Relaxed structures from a DFT study of an interstitial N2 molecule in amorphous In-Ga-Zn oxide (In:Ga:Zn = 4:2:3)

They can include metastable forms and reference structures, such as a clean host or a free molecule. Learned potentials proposed many of the starting structures, and made any amorphous part.

A periodic cell (Ga16In32N2O96Zn24), relaxed in r2SCAN:
170
Lattice="13.0345 0 0 0 13.0345 0 0 0 13.0345" pbc="T T T"
In 11.689 2.687 0.024
In 12.519 6.433 0.058
O 10.763 7.732 0.238
O 12.816 4.413 0.332
In 8.212 4.194 0.36
O 0.158 1.242 0.592
O 5.78 0.298 0.764
O 7.724 8.505 0.787
In 3.198 5.534 0.918
Zn 9.1 7.053 0.921
O 8.155 11.502 0.917
O 6.324 3.384 0.995
Zn 1.672 8.487 1.277
In 12.045 12.53 1.326
O 8.377 1.291 1.52
O 4.758 10.033 1.49
O 3.092 0.886 1.636
Ga 6.617 1.654 1.632
Zn 11.422 9.039 1.555
O 12.475 10.578 1.721
In 6.175 11.501 1.725
O 12.911 7.627 1.801
N 5.554 7.424 1.921
Ga 1.355 1.173 1.988
O 8.661 5.469 2.043
O 11.175 2.906 2.087
O 2.681 7.109 2.292
O 2.046 9.991 2.374
O 3.531 4.233 2.463
Zn 5.353 3.91 2.635
Zn 7.925 8.956 2.697
Zn 9.216 11.335 2.667
O 9.904 9.402 2.77
N 5.385 7.068 2.943
O 0.525 12.782 2.913
In 9.781 1.68 2.972
O 10.539 12.706 3
Zn 12.557 3.602 3.104
O 5.73 1.922 3.247
Ga 0.715 10.906 3.211
Zn 4.143 0.732 3.311
O 1.126 2.463 3.254
Zn 3.697 10.405 3.253
O 7.417 10.751 3.339
O 4.934 11.982 3.467
Ga 7.921 5.638 3.707
In 0.135 6.907 3.711
O 7.765 7.52 3.958
Ga 3.189 7.593 3.995
O 6.324 4.772 4.073
O 0.556 4.937 4.051
O 8.48 2.845 4.226
In 2.526 3.978 4.227
O 4.341 8.94 4.509
O 12.648 10.115 4.561
O 11.393 7.279 4.734
In 10.751 9.256 4.694
O 2.163 11.06 4.741
Zn 1.053 1.163 4.781
O 10.904 1.796 4.815
Zn 6.217 11.212 4.773
O 3.041 0.931 4.883
O 1.52 7.88 4.854
O 3.357 6.001 4.964
In 6.499 2.59 5.101
In 11.171 12.772 5.228
O 8.761 5.426 5.329
O 9.898 11.058 5.261
Ga 9.893 3.274 5.36
O 4.262 3.362 5.397
O 11.238 4.552 5.367
Ga 7.624 7.991 5.731
Zn 3.333 12.209 5.677
O 0.038 0.056 5.926
O 1.46 2.99 5.888
In 5.135 5.325 5.875
Ga 10.37 6.222 5.877
In 1.236 9.65 5.919
O 7.117 9.769 6.05
O 6.934 0.869 6.253
In 0.025 4.366 6.348
O 5.022 11.425 6.339
O 9.411 8.034 6.362
O 6.129 7.205 6.513
In 5.005 9.198 6.574
Zn 2.47 6.773 6.664
In 3.179 2.108 6.798
O 6.478 3.879 6.793
In 8.694 11.001 6.921
O 2.935 8.716 7.042
O 9.273 3.203 7.102
Zn 8.12 4.989 7.178
O 0.812 6.031 7.244
O 10.201 12.991 7.188
O 2.92 0.029 7.487
O 3.921 5.711 7.644
O 0.433 10.522 7.608
In 8.512 1.248 7.671
O 10.044 5.777 7.681
In 0.976 12.488 7.705
In 5.614 12.919 7.722
O 4.839 1.912 8.141
O 12.263 3.892 8.278
O 11.743 8.021 8.333
Ga 9.915 8.089 8.251
O 7.701 12.276 8.291
Ga 10.438 3.941 8.469
O 9.333 9.882 8.494
Ga 6.066 3.38 8.607
O 2.275 2.791 8.725
O 5.133 9.383 8.74
Ga 11.141 0.399 8.776
O 7.072 5.194 8.818
Zn 2.872 4.655 8.931
O 12.937 0.685 8.96
In 12.969 6.434 9.136
In 3.031 8.995 9.122
Zn 12.844 9.468 9.057
O 10.143 1.884 9.159
O 7.264 2.08 9.215
Zn 0.373 2.614 9.23
In 5.286 6.326 9.167
O 1.193 8.131 9.655
O 5.094 12.532 9.707
Zn 3.677 1.926 9.836
O 4.772 4.205 9.798
O 9.391 7.549 9.938
O 2.315 10.813 9.907
O 10.716 12.109 9.933
In 8.76 11.366 10.02
O 9.686 4.31 10.068
O 1.459 5.239 10.101
O 3.746 7.29 10.111
Ga 6.058 9.203 10.313
In 8.316 5.82 10.415
O 6.633 7.385 10.436
Ga 3.484 12.076 10.452
Zn 6.393 0.647 10.648
In 8.807 2.464 10.742
O 12.331 9.841 10.9
O 2.604 0.649 10.998
O 7.261 10.375 10.987
O 12.09 6.677 11.071
Zn 2.148 7.144 11.133
O 8.197 0.346 11.196
O 0.047 2.529 11.215
In 10.816 8.371 11.198
O 5.004 1.816 11.403
O 7.293 3.851 11.482
Ga 11.416 11.492 11.543
Zn 0.708 0.711 11.585
Zn 1.118 10.364 11.565
O 9.912 10.262 11.743
In 5.216 3.873 11.946
In 1.286 4.148 11.86
O 5.15 8.983 11.94
O 0.144 11.989 12.053
O 3.888 11.68 12.232
O 8.159 6.154 12.492
O 2.274 9.15 12.548
O 9.702 2.912 12.613
O 3.147 3.73 12.624
In 6.315 7.347 12.597
Zn 8.225 10.028 12.694
In 3.931 0.696 12.826
O 1.631 6.29 12.754
O 10.739 12.849 12.798
O 5.024 5.773 12.916
Ga 3.927 9.957 12.907
Zn 8.824 0.079 13.031

A periodic cell (Ga16In32N2O96Zn24), relaxed in HSE06:
170
Lattice="13.0345 0 0 0 13.0345 0 0 0 13.0345" pbc="T T T"
In 11.688 2.725 0.04
In 12.543 6.453 0.059
O 10.784 7.725 0.237
In 8.202 4.189 0.348
O 12.81 4.438 0.289
O 0.112 1.245 0.605
O 5.766 0.302 0.811
O 7.736 8.48 0.777
In 3.213 5.542 0.917
Zn 9.111 7.031 0.89
O 8.13 11.487 0.909
O 6.334 3.384 1.014
Zn 1.693 8.484 1.294
In 12.029 12.524 1.342
O 8.374 1.279 1.531
O 4.761 10.047 1.481
O 3.07 0.899 1.609
Zn 11.433 9.029 1.569
Ga 6.621 1.662 1.651
O 12.467 10.585 1.734
In 6.171 11.499 1.734
O 12.92 7.61 1.823
N 5.568 7.422 1.932
Ga 1.337 1.18 1.976
O 8.647 5.461 2.028
O 11.166 2.937 2.093
O 2.735 7.122 2.285
O 2.043 9.99 2.391
O 3.527 4.255 2.473
Zn 5.348 3.911 2.649
Zn 9.206 11.344 2.649
Zn 7.944 8.953 2.691
O 9.914 9.418 2.78
O 0.526 12.779 2.893
In 9.775 1.706 2.962
N 5.418 7.089 2.956
O 10.517 12.727 3.014
O 1.118 2.466 3.245
Zn 12.543 3.596 3.153
Zn 3.698 10.402 3.248
Ga 0.713 10.907 3.212
Zn 4.137 0.732 3.288
O 5.729 1.928 3.262
O 7.414 10.747 3.334
O 4.931 11.981 3.468
Ga 7.925 5.635 3.701
In 0.114 6.915 3.741
O 7.801 7.514 3.964
Ga 3.188 7.59 4.002
O 6.326 4.783 4.081
O 0.561 4.955 4.053
O 8.466 2.837 4.223
In 2.519 3.991 4.226
O 4.327 8.946 4.522
O 12.677 10.062 4.547
In 10.769 9.277 4.687
Zn 1.065 1.155 4.764
O 10.882 1.83 4.8
O 11.378 7.296 4.751
O 2.153 11.076 4.754
Zn 6.206 11.202 4.768
O 3.046 0.939 4.87
O 1.521 7.867 4.861
O 3.363 6.005 4.974
In 6.5 2.599 5.106
In 11.12 12.822 5.232
O 8.791 5.381 5.306
O 9.929 11.055 5.303
Ga 9.872 3.312 5.352
O 4.249 3.375 5.402
O 11.257 4.557 5.378
Ga 7.623 8 5.726
Zn 3.34 12.221 5.677
O 13.033 0.06 5.877
O 1.459 3.002 5.88
In 5.131 5.327 5.878
Ga 10.366 6.221 5.884
In 1.261 9.646 5.908
O 7.12 9.775 6.049
O 6.935 0.893 6.266
In 0.024 4.354 6.376
O 9.393 8.011 6.386
O 5.026 11.433 6.352
O 6.125 7.213 6.483
In 5.007 9.194 6.576
Zn 2.471 6.761 6.672
In 3.17 2.111 6.787
O 6.469 3.886 6.792
In 8.691 10.993 6.924
O 2.944 8.708 7.044
O 9.272 3.194 7.097
Zn 8.123 4.978 7.18
O 10.185 13.015 7.189
O 0.818 6.007 7.273
O 2.862 0.051 7.46
O 0.47 10.525 7.593
In 0.929 12.506 7.641
In 8.505 1.258 7.675
O 3.934 5.708 7.656
O 10.04 5.752 7.675
In 5.635 12.927 7.713
O 4.829 1.907 8.123
O 12.249 3.838 8.266
O 11.747 8.019 8.337
Ga 9.921 8.103 8.254
O 7.708 12.272 8.281
Ga 10.432 3.933 8.465
O 9.339 9.889 8.489
Ga 6.054 3.374 8.6
O 2.275 2.787 8.723
O 5.141 9.376 8.735
Ga 11.115 0.402 8.786
O 7.066 5.196 8.821
O 12.909 0.673 8.922
Zn 2.868 4.644 8.934
Zn 12.853 9.477 9.039
In 3.046 8.989 9.113
O 10.114 1.879 9.168
O 7.253 2.081 9.209
Zn 0.371 2.589 9.236
In 5.279 6.3 9.191
In 12.997 6.469 9.152
O 1.21 8.145 9.655
O 5.079 12.564 9.683
Zn 3.668 1.891 9.825
O 4.777 4.197 9.802
O 9.41 7.545 9.935
O 2.354 10.78 9.931
O 10.692 12.118 9.946
In 8.756 11.358 10.013
O 9.666 4.303 10.057
O 1.462 5.249 10.108
O 3.758 7.3 10.111
Ga 6.06 9.184 10.308
In 8.326 5.827 10.394
O 6.634 7.372 10.433
Ga 3.496 12.065 10.453
Zn 6.384 0.671 10.637
In 8.796 2.466 10.748
O 12.326 9.843 10.882
O 2.609 0.623 11.013
O 7.266 10.36 10.963
O 12.116 6.7 11.077
Zn 2.165 7.158 11.143
O 8.182 0.361 11.202
O 0.073 2.529 11.227
In 10.829 8.368 11.198
O 4.984 1.814 11.421
O 7.279 3.818 11.498
Ga 11.408 11.48 11.544
Zn 0.711 0.708 11.611
Zn 1.119 10.362 11.556
O 9.91 10.237 11.728
In 5.21 3.865 11.949
In 1.289 4.161 11.855
O 5.173 8.968 11.945
O 0.133 11.984 12.042
O 3.937 11.672 12.22
O 8.162 6.133 12.466
O 9.709 2.921 12.61
O 3.145 3.773 12.617
In 6.328 7.329 12.589
O 2.284 9.164 12.562
Zn 8.221 10.018 12.683
In 3.946 0.666 12.83
O 1.645 6.306 12.767
O 10.721 12.78 12.827
O 5.041 5.766 12.918
Ga 3.945 9.95 12.897
Zn 8.813 0.069 13.031
